Relaxed structures from a DFT study of these cases:
- a regular C-C bond with added 2 H near the interface of SiO2 on the polar faces of 4H-SiC (model 4)
- a regular C-C bond near the interface of SiO2 on the polar faces of 4H-SiC (model 4)

They can include metastable forms and reference structures, such as a clean host or a free molecule. Learned potentials proposed many of the starting structures, and made any amorphous part.

A periodic cell (C92H10O62Si118, charge -1, net moment 1 μB), relaxed in r2SCAN:
282
Lattice="11.0972 0 0 -0.4268 11.089 0 -0.2095 -0.4619 25.8273" pbc="T T T"
C 8.882 4.118 0.641
C 10.21 9.213 0.552
C 1.644 0.391 0.707
C 9.736 1.12 0.716
C 6.708 1.913 0.681
C 0.76 3.327 0.707
C 7.175 9.958 0.693
C 4.179 10.663 0.738
C 3.766 2.572 0.825
C 5.918 4.713 0.805
C 2.945 5.531 0.774
C -0.045 6.277 0.759
C 8.044 7.03 0.786
C 5.07 7.735 0.824
C 2.181 8.558 0.762
Si 6.313 0.149 1.258
Si 0.349 1.606 1.345
Si 8.447 2.369 1.297
Si 10.592 4.567 1.341
Si 1.679 6.785 1.305
Si 9.768 7.518 1.309
Si 0.803 9.745 1.311
Si 8.919 10.457 1.263
Si 3.347 0.84 1.377
Si 2.478 3.815 1.356
Si 7.625 5.302 1.37
Si 4.642 6.004 1.363
Si 6.769 8.235 1.388
Si 5.443 3.054 1.515
Si 3.84 8.97 1.514
C 6.349 0.129 3.194
C 0.364 1.599 3.232
C 8.469 2.348 3.209
C 10.603 4.557 3.232
C 1.663 6.791 3.217
C 9.765 7.525 3.214
C 0.795 9.727 3.212
C 8.912 10.461 3.182
C 3.355 0.847 3.264
C 5.476 3.059 3.346
C 2.49 3.813 3.253
C 7.624 5.294 3.257
C 4.655 6.018 3.262
C 6.776 8.255 3.266
C 3.81 8.988 3.345
Si 9.751 1.104 3.843
Si -0.053 6.291 3.848
Si 1.643 0.364 3.871
Si 6.779 1.833 3.889
Si 3.759 2.574 3.915
Si 0.784 3.324 3.873
Si 8.903 4.062 3.873
Si 5.924 4.799 3.913
Si 2.932 5.542 3.868
Si 8.063 7.024 3.874
Si 5.085 7.744 3.917
Si 2.076 8.5 3.885
Si 10.185 9.24 3.852
Si 7.202 9.986 3.85
Si 4.229 10.728 3.9
C 9.753 1.104 5.738
C -0.057 6.285 5.736
C 10.185 9.247 5.741
C 7.199 9.987 5.744
C 1.648 0.369 5.756
C 6.779 1.838 5.774
C 3.776 2.579 5.785
C 0.788 3.321 5.754
C 8.905 4.058 5.754
C 5.925 4.801 5.782
C 2.931 5.544 5.75
C 8.057 7.022 5.755
C 5.075 7.759 5.783
C 2.072 8.507 5.761
C 4.223 10.728 5.777
Si 8.057 0.611 6.406
Si 5.068 1.355 6.428
Si 2.07 2.097 6.41
Si 10.18 2.826 6.397
Si 7.206 3.565 6.412
Si 4.21 4.307 6.402
Si 1.219 5.049 6.38
Si 9.335 5.785 6.385
Si 6.349 6.527 6.407
Si 3.358 7.27 6.393
Si 0.364 8.01 6.387
Si 8.477 8.753 6.384
Si 5.498 9.493 6.414
Si 2.509 10.234 6.402
Si 10.612 10.971 6.391
C -0.05 -0.109 8.283
C 8.057 0.611 8.297
C 5.07 1.353 8.321
C 2.078 2.108 8.295
C 10.179 2.824 8.29
C 7.207 3.565 8.301
C 4.215 4.303 8.278
C 1.22 5.048 8.257
C 9.328 5.784 8.271
C 6.338 6.53 8.281
C 3.358 7.272 8.268
C 0.362 8.012 8.274
C 8.473 8.755 8.271
C 5.495 9.497 8.311
C 2.512 10.238 8.288
Si 1.667 0.39 8.924
Si 9.757 1.101 8.943
Si 6.783 1.841 8.947
Si 0.785 3.334 8.924
Si 8.914 4.063 8.936
Si 5.918 4.8 8.909
Si 2.932 5.537 8.886
Si -0.058 6.272 8.891
Si 8.043 7.022 8.889
Si 5.06 7.766 8.919
Si 2.081 8.506 8.895
Si 10.181 9.257 8.895
Si 7.207 9.985 8.942
Si 3.787 2.588 8.952
Si 4.209 10.722 8.969
C 2.935 5.533 10.731
C 8.038 7.026 10.75
C 1.681 0.403 10.799
C 9.753 1.094 10.841
C 6.791 1.838 10.831
C 3.796 2.599 10.841
C 0.773 3.336 10.793
C 8.916 4.072 10.833
C 5.919 4.803 10.774
C -0.056 6.273 10.758
C 5.058 7.766 10.802
C 2.076 8.505 10.76
C 10.183 9.263 10.764
C 7.208 9.985 10.84
C 4.203 10.716 10.883
Si 9.76 7.521 11.328
Si 0.373 1.615 11.425
Si 5.513 3.083 11.448
Si 7.614 5.305 11.412
Si 4.618 6.023 11.389
Si 1.662 6.76 11.358
Si 6.772 8.256 11.429
Si 0.806 9.759 11.362
Si 6.351 0.121 11.5
Si 3.373 0.908 11.547
Si 8.494 2.349 11.487
Si 2.478 3.832 11.471
Si 10.623 4.583 11.508
Si 3.756 8.963 11.478
Si 8.916 10.452 11.515
C 9.737 7.524 13.14
C 2.329 3.942 13.232
C 1.662 6.78 13.188
C 0.788 9.769 13.193
C 0.362 1.613 13.279
C 5.649 3.104 13.315
C 7.586 5.331 13.29
C 4.594 6.004 13.255
C 6.774 8.246 13.321
C 6.348 0.108 13.41
C 8.515 2.356 13.401
C 3.738 8.88 13.421
C 3.359 0.743 13.511
C 10.568 4.63 13.507
C 8.921 10.421 13.539
H 4.653 2.838 13.69
Si 2.867 5.504 13.841
Si 8.109 7.034 13.818
Si 1.581 0.333 13.902
Si 0.809 3.344 13.944
Si 5.875 4.827 13.885
Si -0.014 6.488 13.927
Si 5.084 7.664 13.914
Si 1.869 8.44 13.934
Si 10.324 9.094 13.944
Si 9.792 1.119 13.994
Si 6.824 1.85 14.01
Si 8.84 4.137 14.017
Si 4.214 10.573 13.988
Si 7.157 9.931 14.069
C 3.577 1.718 14.625
H 3.177 2.718 14.577
C 0.351 8.021 15.169
O 8.428 6.995 15.438
O 1.339 0.358 15.544
O 5.673 4.917 15.52
O 2.81 5.519 15.495
O 5.364 7.511 15.545
O 9.983 1.243 15.64
H 3.898 1.34 15.586
O 6.987 1.897 15.647
O 0.828 3.028 15.601
O 4.28 10.38 15.625
O 8.571 4.358 15.652
O 6.852 9.836 15.719
Si 0.403 1.554 16.164
H 0.334 8.072 16.25
Si 8.443 5.757 16.486
Si 5.605 6.214 16.506
Si 5.511 10.1 16.629
Si 2.897 5.508 17.091
Si 6.727 1.804 17.227
O 7.038 6.042 17.308
O 9.772 5.751 17.403
O 6.192 0.324 17.535
O 4.306 6.264 17.484
O 5.546 2.848 17.573
O 1.447 6.1 17.554
O 0.534 1.489 17.758
O 4.987 9.113 17.834
O 3.2 4.101 17.853
O 8 1.945 18.242
Si -0.029 6.218 18.225
Si 4.471 3.433 18.616
O -0.353 7.776 18.576
O 10.49 10.398 19.144
Si 0.236 0.894 19.217
Si 4.595 9.622 19.333
O 3.918 -0.278 19.4
O 3.76 2.285 19.464
O 0.035 5.262 19.557
Si -0.023 8.966 19.615
O 5.381 4.319 19.656
O 10.124 1.797 19.83
Si 8.503 1.964 19.793
O 1.578 9.02 19.772
O 1.593 0.946 20.104
O 5.917 10.095 20.079
Si 3.213 0.962 20.155
O 2.254 6.483 20.247
O 4.031 8.39 20.234
O 7.913 3.383 20.367
Si 2.526 8.037 20.639
O 8 0.775 20.794
Si 6.43 3.893 20.828
Si 1.079 5.471 20.754
O 8.217 9.255 20.937
O 10.563 8.507 21.087
Si 7.071 10.369 21.125
O 1.799 4.163 21.395
O 5.802 2.602 21.572
O 3.667 1.059 21.725
O 8.58 6.743 21.724
Si 9.144 8.259 21.794
O 6.538 5.14 21.855
O 0.389 6.187 22.036
O 2.136 8.223 22.219
Si 4.572 2.152 22.494
O 6.578 10.089 22.647
Si 7.485 6.099 22.738
O 3.774 3.495 22.93
Si 2.439 4.369 22.889
Si 1.386 7.026 23.035
O 2.612 5.95 23.296
O 6.632 7.374 23.365
O 9.184 8.564 23.402
Si 6.252 8.94 23.745
O 5.204 1.541 23.868
O 8.228 5.168 23.881
O 4.643 9.033 23.95
O 7.65 2.545 24.045
O 2.969 -0.345 24.14
O 0.994 1.432 24.106
O 10.118 3.251 24.089
O 1.468 3.927 24.078
O -0.02 10.06 24.072
O 0.326 7.467 24.18
Si 10.37 8.681 24.515
Si 8.648 3.727 24.576
Si 1.472 0.004 24.68
Si 0.471 2.845 24.69
Si 6.265 2.273 24.854
Si 3.466 9.626 24.875
O 7.046 9.438 25.068
O 5.735 3.834 25.212
O 2.453 8.328 25.198
H 9.533 0.666 25.444
H 2.772 5.078 25.511
H -0.258 5.797 25.491
H 7.793 6.573 25.523
H 3.621 2.122 25.559
H 4.804 7.279 25.559

A periodic cell (C92H10O62Si118, charge +2), relaxed in r2SCAN:
282
Lattice="11.0972 0 0 -0.4268 11.089 0 -0.2095 -0.4619 25.8273" pbc="T T T"
C 8.884 4.122 0.644
C 10.214 9.213 0.556
C 1.644 0.393 0.709
C 9.737 1.124 0.717
C 6.713 1.918 0.689
C 0.76 3.329 0.712
C 7.174 9.965 0.678
C 4.178 10.668 0.74
C 3.767 2.576 0.829
C 5.92 4.717 0.809
C 2.944 5.535 0.78
C -0.045 6.28 0.762
C 8.044 7.033 0.789
C 5.068 7.738 0.824
C 2.18 8.562 0.763
Si 8.918 10.459 1.249
Si 6.314 0.153 1.25
Si 0.35 1.608 1.34
Si 8.451 2.373 1.294
Si 10.593 4.57 1.338
Si 1.678 6.789 1.301
Si 9.768 7.52 1.306
Si 0.803 9.748 1.309
Si 3.347 0.843 1.372
Si 2.477 3.818 1.352
Si 7.626 5.306 1.368
Si 4.643 6.008 1.358
Si 6.768 8.24 1.375
Si 5.443 3.058 1.513
Si 3.84 8.973 1.51
C 6.346 0.131 3.196
C 0.361 1.6 3.235
C 8.468 2.352 3.212
C 10.601 4.559 3.237
C 1.66 6.793 3.222
C 9.762 7.525 3.218
C 0.793 9.727 3.218
C 8.908 10.462 3.18
C 3.352 0.849 3.267
C 2.488 3.815 3.257
C 7.621 5.296 3.263
C 4.653 6.02 3.266
C 6.772 8.258 3.264
C 3.806 8.989 3.349
C 5.474 3.063 3.35
Si 9.747 1.105 3.83
Si -0.056 6.293 3.841
Si 10.18 9.24 3.841
Si 7.198 9.987 3.838
Si 1.64 0.365 3.86
Si 6.777 1.835 3.877
Si 3.756 2.576 3.905
Si 0.781 3.326 3.863
Si 8.901 4.065 3.865
Si 5.922 4.801 3.905
Si 2.929 5.544 3.86
Si 8.058 7.027 3.865
Si 5.081 7.745 3.909
Si 2.073 8.5 3.878
Si 4.226 10.729 3.888
C 9.746 1.105 5.738
C -0.062 6.286 5.745
C 10.178 9.244 5.743
C 7.192 9.986 5.747
C 1.642 0.368 5.759
C 6.774 1.84 5.775
C 3.771 2.581 5.788
C 0.782 3.322 5.759
C 8.9 4.06 5.762
C 5.92 4.803 5.789
C 2.925 5.545 5.758
C 8.05 7.023 5.763
C 5.067 7.757 5.792
C 2.067 8.503 5.77
C 4.217 10.727 5.78
Si 8.049 0.611 6.389
Si 5.065 1.354 6.406
Si 2.063 2.097 6.39
Si 10.174 2.826 6.382
Si 7.2 3.567 6.398
Si 4.205 4.311 6.387
Si 1.214 5.05 6.37
Si 9.329 5.787 6.376
Si 6.343 6.529 6.401
Si 3.351 7.266 6.39
Si 0.358 8.011 6.378
Si 8.47 8.754 6.372
Si 5.492 9.49 6.4
Si 2.502 10.23 6.386
Si 10.6 10.969 6.369
C 11.027 -0.114 8.271
C 8.044 0.611 8.296
C 5.066 1.35 8.316
C 2.069 2.106 8.293
C 10.172 2.823 8.297
C 7.199 3.569 8.307
C 4.21 4.307 8.283
C 1.213 5.047 8.27
C 9.322 5.788 8.281
C 6.33 6.532 8.297
C 3.348 7.262 8.294
C 0.355 8.012 8.285
C 8.463 8.756 8.278
C 5.484 9.491 8.318
C 2.499 10.23 8.291
Si 1.639 0.38 8.877
Si 9.742 1.096 8.916
Si 6.777 1.843 8.923
Si 3.787 2.588 8.898
Si 0.777 3.333 8.899
Si 8.908 4.066 8.917
Si 5.914 4.803 8.897
Si 2.923 5.526 8.883
Si -0.065 6.276 8.881
Si 8.036 7.027 8.88
Si 5.049 7.765 8.919
Si 2.07 8.499 8.893
Si 10.168 9.256 8.881
Si 7.195 9.985 8.926
Si 4.199 10.716 8.934
C 1.635 0.391 10.759
C 9.731 1.089 10.833
C 6.785 1.845 10.83
C 3.802 2.586 10.807
C 0.766 3.334 10.81
C 8.912 4.074 10.839
C 5.914 4.804 10.796
C 2.923 5.503 10.78
C -0.059 6.276 10.772
C 8.03 7.033 10.762
C 5.039 7.765 10.836
C 2.068 8.492 10.789
C 10.168 9.262 10.773
C 7.186 9.989 10.845
C 4.188 10.717 10.875
Si 9.753 7.524 11.327
Si 0.789 9.75 11.348
Si 3.321 0.889 11.405
Si 0.336 1.599 11.395
Si 5.517 3.078 11.423
Si 2.487 3.767 11.393
Si 7.62 5.316 11.397
Si 4.615 6.022 11.397
Si 1.655 6.747 11.373
Si 6.761 8.263 11.429
Si 6.335 0.134 11.478
Si 8.491 2.349 11.47
Si 10.611 4.59 11.476
Si 3.742 8.982 11.487
Si 8.892 10.448 11.503
C 1.702 6.677 13.234
C 9.759 7.525 13.152
C 0.821 9.772 13.201
C 0.312 1.593 13.265
C 5.685 3.122 13.339
C 2.521 3.605 13.323
C 7.625 5.348 13.302
C 4.595 6.002 13.302
C 6.761 8.257 13.335
C 6.315 0.158 13.394
C 3.277 1.036 13.351
C 8.533 2.367 13.403
C 10.624 4.631 13.509
C 3.717 8.992 13.488
C 8.888 10.411 13.553
H 4.722 2.849 13.784
Si 5.931 4.856 13.832
Si 8.119 7.068 13.835
Si 1.538 0.357 13.886
C 3.152 2.396 13.896
Si 2.913 5.435 13.923
Si 5.072 7.719 13.927
Si 9.764 1.089 14.003
Si 6.869 1.854 14.006
Si 0.713 3.269 13.988
Si 8.864 4.133 14.027
Si -0.006 6.491 13.959
Si 1.889 8.419 13.962
Si 10.323 9.103 13.963
Si 4.159 10.774 14.015
Si 7.1 9.952 14.079
H 3.339 2.465 14.975
C 0.363 8.022 15.179
O 1.435 0.429 15.527
O 8.418 7.015 15.459
O 5.37 7.472 15.542
O 10.006 1.19 15.642
O 7.001 1.925 15.642
O 0.803 3.01 15.62
O 5.636 4.879 15.587
O 2.857 5.359 15.55
O 8.549 4.376 15.651
O 6.699 9.895 15.705
O 4.193 10.737 15.651
Si 0.405 1.521 16.206
H 5.715 4.045 16.156
H 0.364 8.073 16.262
Si 8.466 5.777 16.506
Si 5.593 6.312 16.615
Si 5.401 10.266 16.648
Si 6.773 1.87 17.239
Si 2.87 5.485 17.166
O 7.032 6.035 17.317
O 5.593 3.022 17.418
O 9.78 5.734 17.41
O 1.417 6.082 17.527
O 4.271 6.294 17.521
O 6.166 0.437 17.596
O 0.532 1.465 17.778
O 4.868 9.194 17.75
O 3.225 4.099 17.92
O 8.027 2.043 18.235
Si -0.038 6.203 18.276
Si 4.526 3.428 18.634
O -0.367 7.756 18.593
O -0.557 10.38 19.164
Si 0.261 0.872 19.258
O 3.921 2.153 19.338
Si 4.602 9.556 19.338
O 3.952 -0.347 19.516
O 5.455 4.287 19.643
O 0.045 5.21 19.563
Si 0.004 8.94 19.644
O 1.609 8.962 19.733
O 10.132 1.761 19.849
Si 8.518 1.968 19.816
O 6.012 9.919 19.97
O 1.649 0.982 20.078
Si 3.265 0.948 20.174
O 2.25 6.425 20.21
O 4.054 8.278 20.167
O 7.961 3.387 20.403
Si 2.544 7.974 20.617
O 7.92 0.756 20.709
Si 1.088 5.423 20.776
Si 6.478 3.892 20.872
O 8.313 9.309 20.946
O -0.486 8.479 21.113
Si 7.08 10.325 21.082
O 1.828 4.128 21.41
O 5.828 2.603 21.579
O 3.67 1.129 21.732
O 8.576 6.765 21.716
Si 9.176 8.265 21.815
O 6.551 5.159 21.856
O 0.403 6.159 22.038
O 2.159 8.187 22.187
Si 4.602 2.18 22.525
O 6.54 10.059 22.584
Si 7.496 6.12 22.75
O 3.83 3.537 22.945
Si 2.467 4.364 22.911
Si 1.396 7.015 23.035
O 2.623 5.946 23.301
O 6.632 7.381 23.372
O 9.189 8.557 23.419
Si 6.239 8.946 23.734
O 5.223 1.542 23.88
O 8.238 5.182 23.883
O 4.633 9.036 23.944
O 7.663 2.556 24.045
O 2.971 -0.332 24.137
O 0.973 1.426 24.105
O 10.133 3.282 24.088
O 1.505 3.906 24.094
O -0.009 10.05 24.07
O 0.335 7.461 24.171
Si 10.383 8.677 24.522
Si 8.659 3.741 24.576
Si 1.471 0.006 24.678
Si 0.475 2.846 24.692
Si 6.284 2.28 24.864
Si 3.463 9.634 24.874
O 7.033 9.474 25.047
O 5.746 3.838 25.218
O 2.448 8.337 25.2
H 9.534 0.674 25.444
H 2.772 5.083 25.517
H -0.259 5.8 25.494
H 7.796 6.571 25.525
H 3.623 2.126 25.563
H 4.796 7.281 25.559

A periodic cell (C92H10O62Si118), relaxed in r2SCAN:
282
Lattice="11.0972 0 0 -0.4268 11.089 0 -0.2095 -0.4619 25.8273" pbc="T T T"
C 8.884 4.119 0.643
C 10.215 9.213 0.554
C 1.645 0.392 0.71
C 9.739 1.122 0.717
C 6.712 1.916 0.687
C 0.762 3.328 0.711
C 7.176 9.963 0.68
C 4.18 10.665 0.74
C 3.768 2.574 0.828
C 5.921 4.715 0.809
C 2.946 5.533 0.777
C -0.043 6.277 0.76
C 8.047 7.031 0.787
C 5.07 7.735 0.823
C 2.182 8.559 0.765
Si 6.315 0.151 1.255
Si 0.352 1.607 1.344
Si 8.451 2.37 1.296
Si 10.594 4.568 1.34
Si 1.681 6.787 1.305
Si 9.771 7.519 1.307
Si 0.805 9.746 1.312
Si 8.92 10.457 1.255
Si 3.349 0.841 1.376
Si 2.479 3.816 1.355
Si 7.628 5.303 1.37
Si 4.644 6.006 1.362
Si 6.77 8.237 1.378
Si 5.445 3.056 1.515
Si 3.842 8.971 1.514
C 6.35 0.129 3.194
C 0.367 1.599 3.234
C 8.472 2.349 3.21
C 10.606 4.557 3.235
C 1.665 6.791 3.221
C 9.768 7.524 3.215
C 0.798 9.726 3.216
C 8.913 10.461 3.18
C 3.357 0.848 3.266
C 5.478 3.061 3.349
C 2.492 3.813 3.256
C 7.626 5.294 3.26
C 4.657 6.018 3.264
C 6.777 8.256 3.262
C 3.811 8.988 3.347
Si 9.753 1.104 3.837
Si -0.05 6.291 3.847
Si 10.186 9.239 3.847
Si 7.203 9.985 3.843
Si 1.645 0.364 3.868
Si 6.781 1.833 3.884
Si 3.761 2.574 3.912
Si 0.786 3.324 3.87
Si 8.906 4.062 3.87
Si 5.926 4.8 3.91
Si 2.934 5.542 3.867
Si 8.064 7.025 3.868
Si 5.086 7.744 3.913
Si 2.078 8.499 3.885
Si 4.23 10.728 3.896
C 9.756 1.104 5.736
C -0.054 6.284 5.741
C 10.186 9.244 5.74
C 7.2 9.985 5.742
C 1.651 0.368 5.759
C 6.781 1.838 5.772
C 3.778 2.579 5.787
C 0.791 3.32 5.758
C 8.909 4.057 5.757
C 5.926 4.802 5.784
C 2.932 5.542 5.755
C 8.059 7.022 5.755
C 5.074 7.757 5.787
C 2.075 8.503 5.768
C 4.224 10.727 5.779
Si 8.059 0.608 6.394
Si 5.07 1.354 6.419
Si 2.072 2.096 6.405
Si 10.185 2.825 6.393
Si 7.209 3.566 6.402
Si 4.211 4.307 6.398
Si 1.222 5.047 6.38
Si 9.337 5.785 6.381
Si 6.351 6.53 6.402
Si 3.359 7.264 6.398
Si 0.366 8.009 6.385
Si 8.478 8.753 6.377
Si 5.499 9.491 6.408
Si 2.51 10.23 6.398
Si 10.611 10.968 6.38
C -0.053 -0.113 8.273
C 8.06 0.607 8.285
C 5.073 1.351 8.317
C 2.081 2.105 8.298
C 10.187 2.822 8.298
C 7.211 3.567 8.295
C 4.218 4.303 8.282
C 1.223 5.044 8.268
C 9.331 5.786 8.273
C 6.34 6.536 8.281
C 3.356 7.259 8.29
C 0.365 8.011 8.279
C 8.474 8.755 8.269
C 5.493 9.493 8.312
C 2.511 10.23 8.292
Si 1.658 0.382 8.905
Si 9.756 1.095 8.928
Si 6.792 1.838 8.922
Si 3.795 2.587 8.933
Si 0.793 3.332 8.926
Si 8.918 4.063 8.924
Si 5.925 4.808 8.894
Si 2.932 5.52 8.901
Si -0.055 6.273 8.887
Si 8.045 7.026 8.882
Si 5.058 7.765 8.924
Si 2.081 8.498 8.903
Si 10.18 9.256 8.887
Si 7.206 9.983 8.932
Si 4.209 10.718 8.956
C 8.041 7.033 10.748
C 1.663 0.395 10.778
C 9.749 1.086 10.83
C 6.808 1.836 10.801
C 3.823 2.588 10.833
C 0.789 3.334 10.825
C 8.922 4.071 10.827
C 5.929 4.818 10.762
C 2.931 5.497 10.779
C -0.051 6.274 10.761
C 5.049 7.766 10.82
C 2.079 8.492 10.783
C 10.181 9.261 10.762
C 7.199 9.986 10.835
C 4.2 10.717 10.876
Si 9.762 7.522 11.322
Si 0.356 1.598 11.419
Si 5.563 3.093 11.403
Si 7.626 5.316 11.4
Si 4.624 6.023 11.401
Si 1.666 6.744 11.373
Si 6.769 8.258 11.43
Si 0.801 9.751 11.358
Si 6.349 0.133 11.484
Si 3.353 0.895 11.49
Si 8.502 2.345 11.473
Si 2.512 3.766 11.472
Si 10.619 4.588 11.487
Si 3.755 8.981 11.498
Si 8.905 10.444 11.505
C 9.755 7.52 13.137
C 1.699 6.679 13.22
C 0.802 9.749 13.197
C 0.323 1.586 13.277
C 5.739 3.142 13.252
C 7.62 5.349 13.28
C 4.598 6.009 13.274
C 6.766 8.25 13.323
C 6.335 0.153 13.389
C 3.271 0.955 13.425
C 8.539 2.36 13.394
C 2.469 3.648 13.397
H 4.747 2.843 13.509
C 10.597 4.635 13.483
C 3.726 8.983 13.477
C 8.897 10.402 13.526
Si 8.119 7.051 13.821
Si 1.569 0.332 13.885
Si 5.922 4.852 13.876
Si 2.921 5.426 13.908
Si -0.01 6.481 13.938
Si 5.074 7.705 13.939
Si 1.888 8.412 13.947
Si 10.323 9.089 13.945
Si 9.765 1.081 13.987
Si 6.856 1.873 13.995
Si 0.711 3.299 13.976
Si 8.856 4.14 14.006
Si 4.162 10.774 14.006
Si 7.112 9.944 14.059
C 3.115 2.38 14.17
H 3.994 2.654 14.746
H 2.469 2.192 15.02
C 0.357 8.008 15.168
O 8.439 7.002 15.439
O 1.354 0.396 15.535
O 5.697 4.911 15.507
O 2.831 5.416 15.539
O 9.936 1.14 15.639
O 6.957 1.93 15.635
O 0.656 3.019 15.626
O 8.594 4.365 15.633
O 5.353 7.501 15.556
O 4.235 10.698 15.647
O 6.745 9.863 15.688
Si 0.328 1.506 16.189
H 0.356 8.056 16.249
Si 8.46 5.757 16.486
Si 5.617 6.202 16.509
Si 5.444 10.222 16.627
Si 2.902 5.493 17.145
Si 6.739 1.859 17.231
O 7.052 6.032 17.301
O 9.791 5.737 17.392
O 1.45 6.109 17.549
O 4.322 6.245 17.491
O 6.266 0.366 17.584
O 5.526 2.874 17.559
O 0.483 1.451 17.771
O 4.86 9.194 17.759
O 3.183 4.099 17.92
O 8.024 2.049 18.22
Si -0.026 6.206 18.24
O -0.366 7.758 18.585
Si 4.475 3.425 18.651
Si 0.216 0.87 19.249
O 10.482 10.376 19.166
Si 4.578 9.598 19.317
O 3.937 -0.286 19.481
O 3.778 2.26 19.478
O 0.042 5.231 19.554
Si -0.025 8.945 19.629
O 5.392 4.311 19.675
Si 8.486 1.977 19.79
O 1.579 9 19.751
O 10.104 1.771 19.859
O 5.968 9.951 20.002
O 1.589 0.943 20.105
Si 3.208 0.96 20.195
O 2.244 6.458 20.233
O 4.023 8.34 20.182
O 7.915 3.383 20.404
Si 2.522 8.011 20.62
O 7.914 0.764 20.716
Si 1.08 5.444 20.761
Si 6.43 3.891 20.861
O 8.275 9.296 20.949
O 10.584 8.477 21.103
Si 7.061 10.34 21.083
O 1.812 4.146 21.405
O 5.793 2.599 21.592
O 8.564 6.756 21.722
O 3.635 1.083 21.765
Si 9.155 8.261 21.807
O 6.53 5.143 21.877
O 0.392 6.166 22.038
O 2.14 8.209 22.199
Si 4.566 2.159 22.524
O 6.544 10.07 22.6
Si 7.482 6.107 22.749
Si 2.443 4.37 22.904
O 3.785 3.509 22.963
Si 1.387 7.021 23.028
O 2.616 5.952 23.298
O 6.63 7.378 23.38
O 9.184 8.558 23.414
Si 6.243 8.947 23.734
O 5.204 1.537 23.887
O 8.236 5.174 23.885
O 4.636 9.032 23.948
O 7.652 2.549 24.046
O 2.968 -0.344 24.142
O 0.998 1.435 24.108
O 10.119 3.251 24.091
O 1.466 3.935 24.088
O -0.021 10.062 24.074
O 0.332 7.468 24.173
Si 10.376 8.681 24.518
Si 8.651 3.731 24.576
Si 1.472 0.006 24.681
Si 0.471 2.847 24.693
Si 6.271 2.275 24.861
Si 3.465 9.627 24.877
O 7.036 9.47 25.051
O 5.741 3.836 25.217
O 2.452 8.33 25.202
H 9.537 0.671 25.444
H 2.773 5.081 25.514
H -0.254 5.798 25.492
H 7.799 6.569 25.523
H 3.623 2.124 25.562
H 4.799 7.279 25.558
